Relaxed point defects in SiSeTe3MgLi2 (Pna21)

Each is one defect in a periodic cell, named by the atoms that it adds and removes. Nearby atoms may have rearranged, and its site needn't be the most stable one. Unless it was free, the lattice is the bulk crystal's, which may come from another functional.

Te in place of one Mg atom (Li16Mg7Se8Si8Te25, charge +1, atomic moments summing to 0.6 μB), loosely relaxed in r2SCAN:
64
Lattice="0 7.1243 -9.3496 0 -7.1243 -9.3496 -14.1514 0 0" pbc="T T T"
Li -7.095 -0.387 -17.797
Te -12.628 -1.293 -16.59
Si -13.107 1.171 -16.637
Se -7.986 1.48 -16.195
Te -11.969 2.083 -14.583
Li -2.17 0.604 -14.491
Li -9.287 2.958 -14.547
Te -4.752 1.553 -14.358
Te -9.097 -1.538 -14.09
Te -2.037 -2.129 -13.976
Mg -11.778 -0.672 -13.967
Mg -4.76 -2.824 -13.824
Li -6.973 0.301 -13.257
Li -14.007 -3.764 -13.206
Li -14.045 3.231 -13.123
Se -13.022 -1.718 -11.96
Si -8.228 -2.435 -11.929
Si -1.088 -1.102 -11.883
Te -8.647 2.137 -11.872
Si -8.13 4.598 -11.87
Se -6.032 -1.78 -11.833
Te -1.529 1.37 -11.793
Se -5.917 5.234 -11.789
Te -8.76 -4.871 -11.72
Te -9.353 -1.335 -9.919
Li -12.102 -0.655 -9.873
Li -11.747 6.377 -9.895
Li -4.798 -2.88 -9.836
Te -2.119 -2.032 -9.769
Li -4.747 4.111 -9.817
Te -2.112 5.11 -9.811
Te -9.156 5.489 -9.747
Te -12.201 -5.025 -9.523
Te -5.082 -5.675 -9.334
Te -5.112 1.373 -9.266
Te -12.166 2.084 -9.307
Mg -2.393 -6.402 -9.177
Mg -2.389 0.704 -9.173
Mg -9.431 2.743 -9.214
Te -9.66 -3.977 -8.64
Li -0.143 3.83 -8.356
Li -7.238 -0.358 -8.306
Li -0.825 -2.74 -7.349
Se -1.158 -5.336 -7.164
Te -12.566 -1.412 -7.167
Si -13.051 1.065 -7.192
Se -1.114 1.704 -7.15
Se -8.198 1.773 -7.165
Si -5.983 2.419 -7.155
Si -5.872 -4.773 -7.12
Te -5.551 -2.279 -7.128
Te -5.471 4.877 -7.141
Li -9.399 2.837 -5.217
Te -12.008 1.948 -5.078
Li -2.267 0.899 -4.983
Te -5.004 1.545 -4.982
Te -1.994 -1.937 -4.649
Te -8.975 -1.417 -4.616
Mg -4.672 -2.805 -4.493
Mg -11.712 -0.801 -4.536
Li -6.929 0.317 -3.434
Se -12.933 -1.877 -2.528
Si -0.941 -1.098 -2.502
Te -1.198 1.393 -2.274

Te in place of one Si atom (Li16Mg8Se8Si7Te25, charge +2), relaxed in r2SCAN:
64
Lattice="0 7.1243 -9.3496 0 -7.1243 -9.3496 -14.1514 0 0" pbc="T T T"
Li -7.153 -0.319 -17.806
Te -13.074 1.444 -16.269
Te -12.507 -1.252 -16.199
Li -2.387 0.671 -14.57
Te -4.994 1.575 -14.477
Te -1.964 -2.087 -14.054
Te -9.022 -1.686 -14.136
Mg -4.638 -2.945 -13.883
Mg -11.546 -0.777 -13.5
Li -6.921 0.001 -13.39
Te -11.082 2.049 -13.193
Li -14.112 -3.87 -13.005
Si -8.138 -2.565 -11.955
Te -1.421 1.414 -12.025
Se -5.942 -1.903 -11.906
Si -1.091 -1.079 -11.911
Si -8.251 4.719 -11.905
Te -8.682 -5.021 -11.823
Te -8.632 2.089 -11.827
Se -13.058 -1.824 -11.709
Li -13.302 2.969 -11.669
Te -9.204 -1.542 -9.889
Li -4.836 -2.878 -9.834
Te -2.27 -1.858 -9.829
Li -11.872 -0.636 -9.768
Li -4.786 4.33 -9.768
Te -2.114 5.13 -9.696
Te -9.243 5.5 -9.733
Li -11.882 6.435 -9.728
Te -5.234 1.556 -9.484
Te -5.143 -5.633 -9.405
Te -12.157 -4.998 -9.428
Mg -2.473 0.912 -9.412
Mg -2.466 -6.383 -9.301
Mg -9.386 -4.256 -9.236
Te -12.212 2.187 -9.21
Mg -9.494 2.801 -9.071
Li -0.243 -3.097 -8.563
Li -7.184 -0.321 -8.466
Li -0.301 3.997 -7.946
Se -1.395 -5.172 -7.261
Si -6.003 -4.653 -7.257
Si -6.038 2.455 -7.26
Se -8.216 -5.361 -7.244
Te -5.578 -2.185 -7.151
Te -12.659 -1.395 -7.153
Si -13.215 1.064 -7.192
Se -8.226 1.708 -7.173
Se -1.258 1.698 -7.237
Te -5.567 4.917 -7.112
Li -9.204 -3.938 -5.504
Li -2.344 0.496 -5.24
Te -4.948 1.479 -5.201
Li -9.427 2.689 -5.155
Te -12.145 2.017 -5.121
Te -1.97 -2.183 -4.605
Te -9.13 -1.375 -4.643
Mg -4.687 -2.803 -4.541
Mg -11.884 -0.73 -4.508
Li -6.898 0.291 -3.672
Se -6.031 -1.9 -2.498
Si -1.134 -1.109 -2.519
Te -1.657 1.357 -2.539
Se -13.039 -1.616 -2.412

Te in place of one Si atom (Li16Mg8Se8Si7Te25, charge +1, atomic moments summing to 0.6 μB), relaxed in r2SCAN:
64
Lattice="0 7.1243 -9.3496 0 -7.1243 -9.3496 -14.1514 0 0" pbc="T T T"
Li -7.186 -0.307 -17.792
Te -12.416 -1.474 -16.324
Te -13.129 1.253 -16.215
Li -2.424 0.754 -14.534
Te -5.051 1.565 -14.452
Te -1.96 -2.032 -14.059
Te -8.986 -1.665 -14.108
Mg -4.646 -2.861 -13.897
Mg -11.591 -0.852 -13.656
Te -11.366 1.974 -13.678
Li -7.022 0.166 -13.178
Li -14.101 -3.859 -13.031
Si -8.113 -2.548 -11.939
Se -5.923 -1.856 -11.887
Si -1.086 -1.063 -11.904
Te -1.481 1.423 -11.933
Te -8.737 2.162 -11.859
Li -13.3 2.91 -11.869
Si -8.248 4.692 -11.914
Te -8.643 -5.002 -11.806
Se -13.05 -1.801 -11.757
Te -9.191 -1.523 -9.884
Li -4.815 -2.889 -9.844
Te -2.228 -1.909 -9.826
Li -11.858 -0.636 -9.807
Li -4.773 4.302 -9.799
Te -9.243 5.529 -9.76
Te -2.122 5.163 -9.665
Li -11.88 6.496 -9.735
Te -5.162 -5.641 -9.405
Te -5.174 1.529 -9.435
Te -12.149 -4.951 -9.321
Mg -2.443 0.847 -9.321
Te -12.21 2.16 -9.252
Mg -2.472 -6.336 -9.233
Mg -9.405 -4.236 -9.221
Mg -9.482 2.812 -9.132
Li -0.228 -3.18 -8.501
Li -7.171 -0.31 -8.456
Li -0.27 3.966 -8.004
Si -6.011 -4.657 -7.255
Se -8.221 -5.331 -7.237
Se -1.509 -5.092 -7.205
Te -5.549 -2.191 -7.16
Te -12.648 -1.391 -7.183
Si -13.179 1.065 -7.192
Se -8.212 1.744 -7.193
Se -1.229 1.698 -7.186
Si -6.016 2.465 -7.248
Te -5.559 4.931 -7.138
Li -9.113 -4.006 -5.357
Li -2.332 0.533 -5.167
Te -4.945 1.536 -5.155
Te -12.115 1.969 -5.093
Li -9.412 2.701 -5.144
Te -9.108 -1.368 -4.658
Te -1.959 -2.166 -4.578
Mg -4.677 -2.813 -4.539
Mg -11.871 -0.791 -4.527
Li -6.899 0.281 -3.678
Se -6.02 -1.896 -2.513
Si -1.114 -1.109 -2.483
Te -1.611 1.363 -2.49
Se -13.022 -1.646 -2.401

Li in place of one Se atom (Li17Mg8Se7Si8Te24, charge +1), relaxed in r2SCAN:
64
Lattice="0 7.1243 -9.3496 0 -7.1243 -9.3496 -14.1514 0 0" pbc="T T T"
Li -7.084 -0.302 -17.954
Si -13.612 0.867 -16.842
Te -12.657 -1.511 -16.572
Te -12.504 1.891 -14.66
Li -9.61 2.671 -14.606
Te -5.055 1.608 -14.255
Li -2.485 0.732 -14.161
Te -2.046 -1.994 -14.007
Te -9.146 -1.475 -13.961
Mg -11.892 -0.807 -13.991
Mg -4.782 -2.77 -13.892
Li -14.092 -3.843 -13.084
Li -7.058 0.262 -12.931
Si -8.227 -2.539 -11.862
Li -13.306 2.63 -11.9
Si -8.239 4.603 -11.909
Te -8.662 -5.016 -11.846
Se -6.019 -1.872 -11.818
Se -13.083 -1.721 -11.831
Si -1.173 -1.091 -11.823
Te -8.812 2.154 -11.833
Te -1.601 1.386 -11.635
Li -11.703 -0.568 -9.957
Li -4.806 -3.042 -9.852
Li -11.956 6.236 -9.928
Li -4.748 4.174 -9.833
Te -2.072 5.087 -9.822
Te -9.268 5.585 -9.829
Te -2.137 -2.127 -9.725
Te -9.244 -1.718 -9.705
Li -13.643 -2.962 -9.486
Te -12.183 -5.263 -9.398
Te -5.167 1.41 -9.311
Te -12.123 2.08 -9.324
Mg -9.493 -4.488 -9.198
Mg -9.415 2.873 -9.165
Te -4.745 -5.755 -9.091
Mg -2.505 0.592 -9.071
Mg -1.923 -6.438 -8.92
Li -7.278 -0.34 -8.345
Li -0.184 3.784 -8.342
Se -8.139 -5.447 -7.222
Te -5.547 -2.235 -7.18
Te -12.603 -1.368 -7.238
Si -13.147 1.095 -7.221
Se -1.192 1.732 -7.162
Se -8.25 1.805 -7.151
Si -6.034 2.454 -7.188
Te -5.557 4.915 -7.193
Si -5.949 -4.721 -7.137
Li -13.884 -2.841 -5.212
Li -9.39 2.907 -5.157
Te -12.066 2.029 -5.141
Li -2.369 0.897 -5.037
Te -5.023 1.599 -5.041
Te -9.044 -1.627 -4.775
Te -2.213 -1.872 -4.722
Mg -11.613 -0.641 -4.588
Mg -4.857 -2.765 -4.51
Li -7.015 0.229 -3.739
Se -13.068 -1.837 -2.776
Si -1.123 -1.082 -2.599
Se -6.038 -1.839 -2.439
Te -1.5 1.388 -2.343

Li in place of one Se atom (Li17Mg8Se7Si8Te24, charge +3), loosely relaxed in r2SCAN:
64
Lattice="0 7.1243 -9.3496 0 -7.1243 -9.3496 -14.1514 0 0" pbc="T T T"
Li -7.296 -0.391 -17.444
Si -12.328 0.976 -16.457
Te -12.536 -1.41 -16.361
Te -4.84 1.753 -14.469
Li -9.322 3.042 -14.439
Te -12.022 2.065 -14.322
Li -2.076 2.335 -14.215
Te -2.037 -1.88 -14.065
Te -8.999 -1.396 -14.111
Mg -4.65 -3.008 -13.991
Mg -11.667 -0.731 -13.708
Li -14.143 -3.794 -13.291
Li -6.978 0.41 -13.187
Li -3.882 -0.148 -12.624
Si -8.133 -2.403 -11.983
Se -5.863 -1.854 -12.01
Te -8.695 -4.84 -11.896
Si -1.098 -1.144 -11.862
Si -8.124 4.756 -11.921
Se -13.025 -1.776 -11.763
Te -8.576 2.279 -11.827
Te -1.57 1.332 -11.651
Li -13.373 2.778 -11.699
Li -4.827 -2.953 -9.953
Li -4.823 4.003 -9.99
Te -2.111 4.898 -10.036
Te -9.157 -1.49 -9.869
Li -11.716 -0.442 -9.865
Li -11.863 6.304 -9.948
Te -2.151 -2.13 -9.79
Te -9.173 5.683 -9.812
Te -5.445 -5.685 -9.432
Te -5.135 1.309 -9.356
Te -12.035 -5.153 -9.3
Li -13.69 -2.854 -9.332
Te -12.094 2.273 -9.272
Mg -9.281 -4.22 -9.215
Mg -9.338 2.954 -9.206
Mg -2.45 0.587 -9.013
Li -7.3 -0.292 -8.262
Li -0.206 3.89 -8.332
Te -5.479 -2.171 -7.307
Te -12.576 -1.325 -7.292
Si -5.971 2.416 -7.256
Te -5.36 4.856 -7.269
Si -6.02 -4.6 -7.229
Si -13.077 1.125 -7.226
Se -1.126 1.801 -7.169
Se -8.203 1.883 -7.178
Se -8.228 -5.222 -7.073
Te -4.941 1.427 -5.16
Li -9.406 2.965 -5.221
Li -2.254 0.769 -5.136
Te -12.03 1.989 -5.11
Te -1.948 -2.014 -4.929
Te -8.953 -1.373 -4.728
Mg -11.679 -0.775 -4.664
Mg -4.722 -2.538 -4.632
Li -6.966 0.394 -3.629
Se -12.923 -1.839 -2.657
Si -0.978 -1.231 -2.74
Se -5.902 -1.736 -2.501
Te -1.365 1.264 -2.476
Mg -3.067 0.316 -0.587

Li in place of one Se atom (Li17Mg8Se7Si8Te24, charge -1), relaxed in r2SCAN:
64
Lattice="0 7.1243 -9.3496 0 -7.1243 -9.3496 -14.1514 0 0" pbc="T T T"
Li -7.206 -0.451 -17.602
Se -8.35 1.65 -16.498
Si -13.571 1.022 -16.285
Te -12.789 -1.502 -16.168
Li -2.016 0.671 -14.887
Te -4.876 1.468 -14.678
Li -9.371 2.878 -14.52
Te -12.01 2.109 -14.422
Te -9.104 -1.497 -13.889
Li -13.967 -3.075 -13.776
Mg -4.839 -2.871 -13.779
Mg -11.781 -0.57 -13.704
Te -2.287 -1.855 -13.602
Li -6.81 0.208 -13.041
Te -1.579 1.914 -12.463
Li -13.275 2.906 -12.058
Te -8.832 -5.021 -11.847
Si -8.26 -2.568 -11.77
Te -8.564 2.075 -11.844
Si -8.1 4.548 -11.814
Se -5.87 5.128 -11.79
Se -6.037 -1.937 -11.692
Se -13.271 -1.436 -11.748
Si -1.353 -0.45 -11.616
Li -14.116 -3.559 -10.327
Li -11.865 -0.692 -9.795
Li -4.432 4.097 -9.819
Te -9.175 5.442 -9.702
Mg -2.635 -5.655 -9.609
Te -9.321 -1.748 -9.641
Te -2.078 5.732 -9.625
Te -5.429 -5.671 -9.494
Li -4.722 -2.916 -9.502
Li -11.935 6.223 -9.55
Te -12.113 2.078 -9.343
Mg -9.691 -4.529 -9.163
Te -4.8 1.262 -9.244
Mg -9.376 2.699 -9.218
Te -12.357 -5.35 -9.136
Mg -2.22 -0.34 -9.094
Li -7.145 -0.326 -8.639
Te -2.049 -3.135 -8.515
Li -0.311 3.856 -8.372
Se -1.16 1.496 -7.482
Si -6.182 -4.704 -7.278
Si -13.078 1.014 -7.238
Se -8.129 1.678 -7.224
Si -5.9 2.297 -7.202
Te -5.449 4.777 -7.16
Te -12.519 -1.426 -7.099
Te -5.873 -2.231 -7.002
Li -0.403 -3.432 -6.207
Li -2.328 0.913 -5.282
Li -9.392 2.852 -5.23
Te -12.089 2.008 -5.142
Te -5.009 1.502 -4.98
Mg -4.646 -2.947 -4.551
Te -2.074 -1.767 -4.623
Te -9.036 -1.501 -4.534
Mg -11.732 -0.712 -4.475
Li -6.934 0.221 -3.447
Te -1.361 1.647 -2.765
Si -1.023 -0.856 -2.507
Se -13.001 -1.633 -2.439

Li in place of one Se atom (Li17Mg8Se7Si8Te24, charge -3), relaxed in r2SCAN:
64
Lattice="0 7.1243 -9.3496 0 -7.1243 -9.3496 -14.1514 0 0" pbc="T T T"
Li -7.147 -0.425 -17.531
Si -13.695 0.976 -16.819
Te -12.643 -1.435 -16.561
Te -2.075 -1.621 -14.602
Te -12.514 2.044 -14.649
Li -9.695 2.769 -14.464
Te -5.08 1.648 -14.386
Li -2.351 1.055 -14.195
Te -9.109 -1.519 -13.976
Mg -11.908 -0.657 -13.998
Li -0.155 -3.547 -13.587
Mg -4.209 -3.2 -13.632
Li -6.89 0.109 -13.028
Li -14.139 3.107 -12.526
Te -2.208 -4.74 -12.013
Se -13.105 -1.732 -12.029
Si -1.411 -1.369 -12.021
Te -8.605 -5.048 -11.877
Si -8.105 -2.583 -11.898
Se -5.875 -1.993 -11.853
Te -8.608 2.068 -11.826
Si -8.063 4.54 -11.782
Se -12.715 5.057 -11.81
Se -5.863 5.205 -11.705
Te -1.724 1.216 -11.512
Li -0.103 -3.482 -10.539
Li -11.93 -0.774 -9.964
Li -4.432 -3.026 -9.78
Te -9.221 -1.728 -9.794
Li -11.795 6.232 -9.805
Te -9.115 5.414 -9.658
Te -1.925 5.807 -9.669
Li -4.408 4.367 -9.589
Te -12.301 -5.268 -9.529
Mg -2.193 -5.602 -9.267
Mg -9.619 -4.488 -9.276
Te -4.917 1.445 -9.301
Te -12.181 1.985 -9.316
Te -5.125 -5.706 -9.167
Mg -9.493 2.658 -9.211
Mg -2.302 0.189 -8.959
Te -1.907 -2.61 -8.62
Li -7.137 -0.3 -8.63
Li -0.828 4.214 -7.603
Se -8.358 -5.365 -7.171
Si -6.153 -4.627 -7.169
Se -8.234 1.635 -7.212
Si -6.01 2.313 -7.197
Te -5.737 -2.167 -7.093
Te -12.329 -1.388 -7.081
Si -12.991 1.041 -7.143
Se -1.094 1.534 -7.051
Te -5.549 4.753 -6.985
Li -0.413 -2.817 -6.425
Te -4.915 1.319 -5.158
Li -9.403 2.809 -5.193
Te -12.068 1.972 -4.979
Li -2.021 0.577 -4.781
Mg -4.715 -2.737 -4.527
Te -8.974 -1.588 -4.549
Mg -11.666 -0.801 -4.385
Te -2 -2.261 -4.327
Li -6.835 0.185 -3.57
Si -0.615 -0.762 -2.538

Li in place of one Se atom (Li17Mg8Se7Si8Te24, charge +2, atomic moments summing to 0.5 μB), loosely relaxed in r2SCAN:
64
Lattice="0 7.1243 -9.3496 0 -7.1243 -9.3496 -14.1514 0 0" pbc="T T T"
Li -7.36 -0.382 -17.518
Si -13.033 0.936 -16.469
Te -12.54 -1.512 -16.421
Te -5.029 1.496 -14.501
Li -9.398 2.897 -14.444
Li -2.4 0.734 -14.317
Te -12.049 1.935 -14.347
Te -2.034 -2.004 -14.027
Te -9.049 -1.449 -14.01
Mg -4.756 -2.805 -13.902
Mg -11.748 -0.847 -13.799
Li -14.107 -3.779 -13.229
Li -6.982 0.298 -12.947
Te -8.762 -4.956 -11.873
Si -8.193 -2.507 -11.894
Se -5.985 -1.85 -11.853
Si -8.179 4.659 -11.868
Se -13.09 -1.77 -11.766
Si -1.175 -1.106 -11.84
Te -8.685 2.2 -11.777
Li -13.257 2.558 -11.774
Te -1.582 1.376 -11.738
Li -11.732 -0.531 -9.913
Li -4.81 4.055 -9.877
Te -2.119 4.997 -9.9
Li -11.98 6.259 -9.905
Mg -3.008 -6.67 -9.822
Li -4.856 -2.888 -9.832
Te -9.235 -1.628 -9.769
Te -9.267 5.621 -9.803
Te -2.166 -2.099 -9.739
Te -5.461 -5.646 -9.454
Li -13.706 -2.921 -9.388
Te -12.217 -5.229 -9.288
Te -5.159 1.354 -9.309
Mg -9.514 -4.373 -9.21
Te -12.12 2.141 -9.24
Mg -2.464 0.64 -9.135
Mg -9.391 2.904 -9.144
Li -7.297 -0.322 -8.318
Li -0.222 3.87 -8.2
Si -6.128 -4.666 -7.215
Te -5.579 -2.227 -7.168
Te -12.57 -1.383 -7.21
Si -13.134 1.077 -7.178
Se -1.18 1.716 -7.164
Si -6.005 2.435 -7.197
Te -5.483 4.898 -7.223
Se -8.331 -5.307 -7.116
Se -8.225 1.828 -7.145
Li -13.777 -2.977 -5.166
Li -9.39 2.937 -5.179
Li -2.382 0.719 -5.143
Te -4.99 1.569 -5.056
Te -12.047 1.995 -5.099
Te -2.158 -2.052 -4.805
Te -8.969 -1.493 -4.703
Mg -11.594 -0.68 -4.56
Mg -4.836 -2.892 -4.537
Li -6.959 0.306 -3.609
Se -13.032 -1.911 -2.743
Si -1.091 -1.213 -2.688
Se -5.954 -1.866 -2.466
Te -1.43 1.289 -2.52

Li in place of one Se atom (Li17Mg8Se7Si8Te24, charge -2, atomic moments summing to 0.5 μB), relaxed in r2SCAN:
64
Lattice="0 7.1243 -9.3496 0 -7.1243 -9.3496 -14.1514 0 0" pbc="T T T"
Li -7.211 -0.323 -17.695
Si -13.647 1.035 -16.732
Te -12.648 -1.385 -16.525
Te -2.052 -1.888 -14.585
Te -12.527 2.077 -14.524
Li -9.696 2.805 -14.477
Te -4.988 1.613 -14.388
Li -2.31 0.805 -14.324
Mg -4.572 -2.877 -13.963
Te -9.052 -1.462 -13.986
Mg -11.846 -0.64 -13.974
Li -14.129 -3.642 -13.558
Li -6.851 0.19 -12.957
Li -14.083 3.112 -12.319
Se -13.057 -1.793 -12.051
Si -1.355 -1.562 -12.027
Te -8.635 -5.008 -11.874
Si -8.105 -2.546 -11.901
Se -5.859 -1.965 -11.843
Te -8.607 2.098 -11.848
Si -8.136 4.576 -11.781
Se -5.93 5.244 -11.717
Te -1.77 1.038 -11.625
Li -0.001 -3.49 -10.432
Li -11.885 -0.827 -9.99
Te -9.181 -1.675 -9.789
Li -11.824 6.386 -9.753
Li -4.463 4.273 -9.709
Te -9.208 5.415 -9.659
Li -4.555 -2.907 -9.563
Te -12.166 1.941 -9.469
Te -2.061 5.706 -9.424
Te -12.211 -5.145 -9.346
Te -4.886 1.389 -9.276
Te -5.072 -5.658 -9.179
Mg -9.524 -4.421 -9.225
Mg -9.486 2.645 -9.219
Mg -2.109 -5.627 -9.069
Mg -2.268 0.095 -9.047
Te -1.926 -2.696 -8.579
Li -7.121 -0.286 -8.616
Li -0.738 4.116 -7.573
Si -12.976 1.029 -7.277
Se -1.08 1.494 -7.19
Se -8.205 1.633 -7.208
Si -5.994 2.32 -7.211
Te -5.655 4.804 -7.171
Se -8.303 -5.363 -7.144
Si -6.104 -4.634 -7.144
Te -12.336 -1.392 -7.115
Te -5.783 -2.153 -7.016
Li -0.356 -2.919 -6.384
Te -11.985 2.051 -5.19
Li -9.324 2.884 -5.234
Li -2.216 0.571 -5.073
Te -4.923 1.487 -5.069
Mg -4.749 -2.778 -4.481
Te -9.068 -1.553 -4.539
Mg -11.734 -0.671 -4.439
Te -2.051 -2.211 -4.336
Li -6.905 0.206 -3.624
Te -1.593 1.84 -2.578
Se -12.951 -1.673 -2.438
Si -1.016 -0.826 -2.344

Li in place of one Te atom (Li17Mg8Se8Si8Te23, charge +1), relaxed in r2SCAN:
64
Lattice="0 7.1243 -9.3496 0 -7.1243 -9.3496 -14.1514 0 0" pbc="T T T"
Li -7.581 -0.609 -17.012
Te -12.634 -1.231 -16.552
Li -2.149 0.742 -14.612
Te -12.145 2.123 -14.64
Li -9.545 2.972 -14.463
Te -4.834 1.525 -14.352
Te -1.963 -2.073 -14.007
Te -9.033 -1.341 -14.001
Mg -11.792 -0.566 -13.985
Mg -4.649 -2.903 -13.888
Li -13.935 -3.773 -13.255
Li -13.934 3.306 -12.968
Li -6.843 0.301 -12.933
Te -8.692 -4.973 -12.092
Si -8.118 -2.511 -11.969
Se -5.892 -1.908 -11.889
Se -12.912 -1.767 -11.933
Si -0.955 -1.09 -11.9
Te -1.471 1.357 -11.859
Te -8.59 2.194 -11.87
Si -8.159 4.668 -11.802
Li -4.747 4.18 -9.871
Li -4.7 -2.842 -9.787
Te -1.983 -2.049 -9.789
Li -11.697 -0.901 -9.804
Te -9.04 -1.806 -9.725
Te -2.142 5.212 -9.701
Te -9.254 5.512 -9.687
Li -11.965 4.757 -9.589
Li -0.005 -4.299 -9.546
Te -11.996 1.885 -9.47
Mg -8.259 -4.499 -9.413
Te -5.028 1.404 -9.379
Te -5.354 -5.616 -9.307
Mg -2.307 0.747 -9.252
Mg -2.6 -6.307 -9.245
Mg -9.307 2.708 -9.217
Li -7.12 -0.354 -8.354
Si -12.977 -5.789 -7.652
Se -1.231 -5.268 -7.352
Li -0.747 4.373 -7.354
Si -13.009 1.093 -7.315
Se -1.067 1.748 -7.234
Se -8.078 1.773 -7.158
Si -5.865 2.404 -7.225
Te -5.394 4.878 -7.174
Te -5.428 -2.221 -7.051
Te -12.629 -1.408 -7.139
Se -8.206 -5.274 -6.995
Si -5.979 -4.681 -7.041
Li -0.921 -2.714 -6.967
Li -9.351 3.075 -5.367
Te -11.947 2.044 -5.242
Li -2.143 0.749 -5.143
Te -4.816 1.489 -5.115
Te -9.03 -1.452 -4.598
Te -2.059 -2.014 -4.471
Mg -11.718 -0.691 -4.547
Mg -4.752 -2.848 -4.392
Li -6.91 0.268 -3.813
Se -12.946 -1.7 -2.502
Se -5.959 -1.765 -2.413
Si -0.966 -1.049 -2.4
Te -1.357 1.458 -2.391

Li in place of one Te atom (Li17Mg8Se8Si8Te23, charge +3), loosely relaxed in r2SCAN:
64
Lattice="0 7.1243 -9.3496 0 -7.1243 -9.3496 -14.1514 0 0" pbc="T T T"
Li -7.234 -0.438 -17.404
Te -12.791 -1.524 -16.436
Si -13.477 0.738 -15.979
Li -9.396 2.974 -14.476
Li -2.289 0.925 -14.396
Te -4.921 1.571 -14.283
Te -12.142 1.741 -14.239
Te -8.912 -1.433 -14.086
Te -2.028 -1.884 -13.981
Mg -4.675 -2.867 -13.901
Mg -11.628 -1.079 -13.823
Li -0.04 -3.78 -13.556
Li -13.991 3.32 -12.863
Li -6.837 0.33 -12.735
Te -8.694 -4.999 -11.951
Si -8.11 -2.536 -11.973
Se -5.896 -1.934 -11.853
Se -13.02 -1.927 -11.783
Si -1.048 -1.089 -11.823
Te -8.687 2.229 -11.847
Si -8.161 4.694 -11.838
Te -1.439 1.373 -11.66
Li -14.002 -3.829 -10.24
Li -11.749 -0.661 -9.893
Li -4.743 4.122 -9.889
Li -4.774 -2.89 -9.77
Te -9.131 -1.676 -9.816
Te -2.111 5.205 -9.809
Te -2.086 -2.102 -9.723
Li -11.833 5.101 -9.721
Te -9.179 5.623 -9.709
Te -5.072 1.371 -9.379
Te -12.074 2.145 -9.371
Mg -2.547 -6.356 -9.278
Te -5.258 -5.656 -9.253
Mg -8.394 -4.314 -9.324
Mg -9.3 2.843 -9.181
Mg -2.402 0.68 -9.118
Li -0.304 3.658 -8.477
Li -7.176 -0.341 -8.384
Se -1.056 -5.226 -7.37
Te -12.431 -1.328 -7.193
Si -12.964 1.138 -7.227
Se -8.112 1.78 -7.184
Si -5.895 2.406 -7.234
Te -5.353 4.861 -7.212
Li -0.829 -2.263 -7.108
Te -5.473 -2.21 -7.084
Se -1.064 1.66 -7.12
Se -8.194 -5.32 -7.027
Si -5.972 -4.67 -7.031
Li -9.244 2.952 -5.271
Li -2.279 0.693 -5.103
Te -4.878 1.518 -5.097
Te -11.934 2.104 -5.145
Te -8.99 -1.456 -4.661
Te -2.02 -2.073 -4.575
Mg -11.625 -0.614 -4.544
Mg -4.773 -2.791 -4.426
Li -6.901 0.287 -3.728
Se -12.938 -1.662 -2.59
Si -0.975 -1.029 -2.519
Se -5.956 -1.776 -2.407
Te -1.408 1.472 -2.444

Li in place of one Te atom (Li17Mg8Se8Si8Te23, charge -1), relaxed in r2SCAN:
64
Lattice="0 7.1243 -9.3496 0 -7.1243 -9.3496 -14.1514 0 0" pbc="T T T"
Li -7.308 -0.273 -17.51
Te -12.649 -1.587 -16.422
Si -13.24 0.903 -16.354
Li -2.426 0.696 -14.489
Te -5.049 1.615 -14.399
Li -9.166 2.737 -14.17
Te -2 -2.057 -14.006
Mg -11.84 -0.117 -14.032
Te -9.149 -1.265 -13.906
Mg -4.687 -2.802 -13.806
Li -13.952 -3.736 -13.14
Li -6.938 0.267 -12.963
Li -13.839 3.175 -13.044
Se -12.946 -1.544 -12.045
Te -8.684 -4.916 -11.895
Si -8.177 -2.426 -11.872
Si -1.024 -1.034 -11.923
Se -5.935 -1.802 -11.794
Te -1.531 1.44 -11.846
Si -8.117 4.625 -11.759
Te -8.484 2.141 -11.586
Li -4.723 -2.888 -9.798
Te -2.033 -1.97 -9.793
Li -11.863 -0.822 -9.821
Li -4.792 4.233 -9.777
Te -2.138 5.081 -9.779
Te -9.188 -1.605 -9.7
Te -9.227 5.565 -9.683
Li -11.951 6.4 -9.651
Mg -2.501 -6.427 -9.256
Te -5.219 -5.667 -9.329
Mg -9.516 -4.361 -9.266
Te -12.141 1.948 -9.312
Te -12.206 -5.072 -9.241
Mg -2.349 0.756 -9.2
Te -5.074 1.47 -9.237
Mg -9.503 2.829 -9.063
Li -0.114 3.742 -8.404
Li -0.207 -3.406 -8.276
Li -7.227 -0.271 -8.289
Se -1.331 -5.492 -7.208
Si -6.065 -4.604 -7.193
Se -8.324 -5.194 -7.111
Te -5.489 -2.146 -7.136
Te -12.562 -1.551 -7.054
Si -13.051 1.005 -7.143
Se -1.122 1.684 -7.14
Si -5.991 2.48 -7.119
Te -5.525 4.952 -7.089
Se -8.213 1.847 -7.049
Li -11.647 -4.355 -6.533
Li -2.286 0.656 -5.11
Li -9.471 3.095 -5.143
Te -4.93 1.574 -5.008
Te -11.997 1.89 -5.009
Te -1.946 -2.128 -4.659
Te -9.043 -1.576 -4.558
Mg -4.682 -2.779 -4.493
Mg -11.739 -0.832 -4.448
Li -6.974 0.302 -3.645
Si -1.06 -1.129 -2.528
Te -1.484 1.36 -2.472
Se -13.01 -1.83 -2.442
Se -5.921 -1.784 -2.439
